Relaxed structures: Ba0.5Sr0.5Sn0.25Ge0.75O3/KNbO3 on Ba0.5Sr0.5Sn0.25Ge0.75O3(001)

Each layer is strained to the substrate's lattice, and an alloy is one ordered cell. In a superlattice, the layers' middles were held while the interfaces relaxed.

Bulk KNbO3, strained in its (001) plane, started from a⁻a⁻c⁻ tilts (KNbO3), relaxed in r2SCAN:
{"group": "I4/mcm", "cell": {"a": 5.54, "c": 8.056}, "sites": [["K", "4b", 0, 0.5, 0.25], ["Nb", "4c", 0, 0, 0], ["O", "4a", 0, 0, 0.25], ["O", "8h", 0.2498, 0.2502, 0]]}

A superlattice of the two layers (5 Ba, 8 Ge, 13 K, 13 Nb, 72 O, 3 Sn and 6 Sr atoms), relaxed in r2SCAN:
120
Lattice="5.54 0 0 0 5.54 0 0.0001 0 47.7257" pbc="T T T"
O 1.394 1.419 0.061
O 4.144 1.417 0.062
O 1.398 4.125 0.06
O 4.148 4.119 0.063
O 0.001 0 2.088
Ba 2.769 0 2.066
Sr 0 2.77 2.11
O 2.769 2.77 2.076
Ge 0 0 3.939
O 1.351 1.42 3.95
O 4.19 1.421 3.95
O 1.35 4.12 3.95
O 4.189 4.119 3.95
Ge 2.77 2.77 3.961
O 0 0 5.799
Sr 0 2.77 5.837
Ba 2.77 0 5.852
O 2.77 2.77 5.854
Sn 0 0 7.835
O 1.415 1.471 7.835
O 4.124 1.47 7.835
Ge 2.77 2.77 7.835
O 1.416 4.07 7.835
O 4.125 4.069 7.835
Ba 2.77 0 9.841
O 2.77 2.77 9.842
O 0 0 9.885
Sr 0 2.77 9.863
Ge 0 0 11.753
O 1.351 1.417 11.752
O 4.19 1.418 11.753
Ge 2.77 2.77 11.753
O 1.351 4.122 11.753
O 4.189 4.122 11.753
O 0 0 13.62
Sr 0 2.77 13.642
Ba 2.77 0 13.664
O 2.77 2.77 13.663
Sn 0 0 15.689
O 1.417 1.47 15.683
O 4.123 1.469 15.683
Ge 2.77 2.77 15.677
O 1.418 4.071 15.683
O 4.123 4.07 15.683
Ba 2.77 0 17.733
Sr 0 2.77 17.71
O 2.771 2.769 17.697
O 0 5.539 17.752
Ge 0 0 19.64
O 1.339 1.424 19.627
O 4.195 1.438 19.627
Ge 2.77 2.77 19.591
O 1.347 4.101 19.626
O 4.203 4.115 19.627
Sr 0 2.77 21.387
K 2.77 0 21.461
O 2.771 2.77 21.533
O 0.001 5.539 21.537
Nb 0 0 23.535
O 1.328 1.444 23.508
O 4.128 1.36 23.514
Nb 2.77 2.77 23.491
O 4.212 4.095 23.509
O 1.412 4.18 23.514
O 0 0 25.532
K 2.77 0 25.543
O 2.769 2.77 25.55
K 0 2.77 25.553
Nb 2.77 2.77 27.548
Nb 0 0 27.584
O 1.387 1.38 27.565
O 4.159 1.386 27.565
O 1.381 4.154 27.565
O 4.153 4.16 27.565
O 0 0 29.586
K 2.77 0 29.59
K 0 2.77 29.59
O 2.771 2.77 29.593
Nb 0 0 31.615
O 1.383 1.387 31.614
O 4.153 1.383 31.616
Nb 2.77 2.77 31.615
O 1.387 4.157 31.614
O 4.157 4.153 31.616
O 0.001 0 33.629
K 2.77 0 33.629
K 0 2.77 33.629
O 2.769 2.77 33.629
Nb 0 0 35.643
O 1.383 1.387 35.644
O 4.153 1.383 35.642
Nb 2.77 2.77 35.643
O 1.387 4.157 35.644
O 4.157 4.153 35.642
K 2.77 0 37.657
O 5.539 0 37.657
K 0 2.77 37.657
O 2.771 2.77 37.657
Nb 2.77 2.77 39.628
Nb 0 0 39.693
O 1.389 1.389 39.66
O 4.151 1.388 39.661
O 1.389 4.151 39.66
O 4.152 4.151 39.661
O 0 0 41.652
K 2.77 0 41.666
K 0 2.77 41.666
O 2.77 2.77 41.675
Nb 2.769 2.77 43.619
Nb 5.539 0 43.722
O 1.388 1.387 43.671
O 4.152 1.387 43.67
O 1.388 4.153 43.671
O 4.153 4.152 43.67
O 0 0 45.642
K 2.769 0 45.692
K 0 2.77 45.698
O 2.771 2.77 45.709
Nb 2.77 2.77 47.645
Sn 0 0 47.702
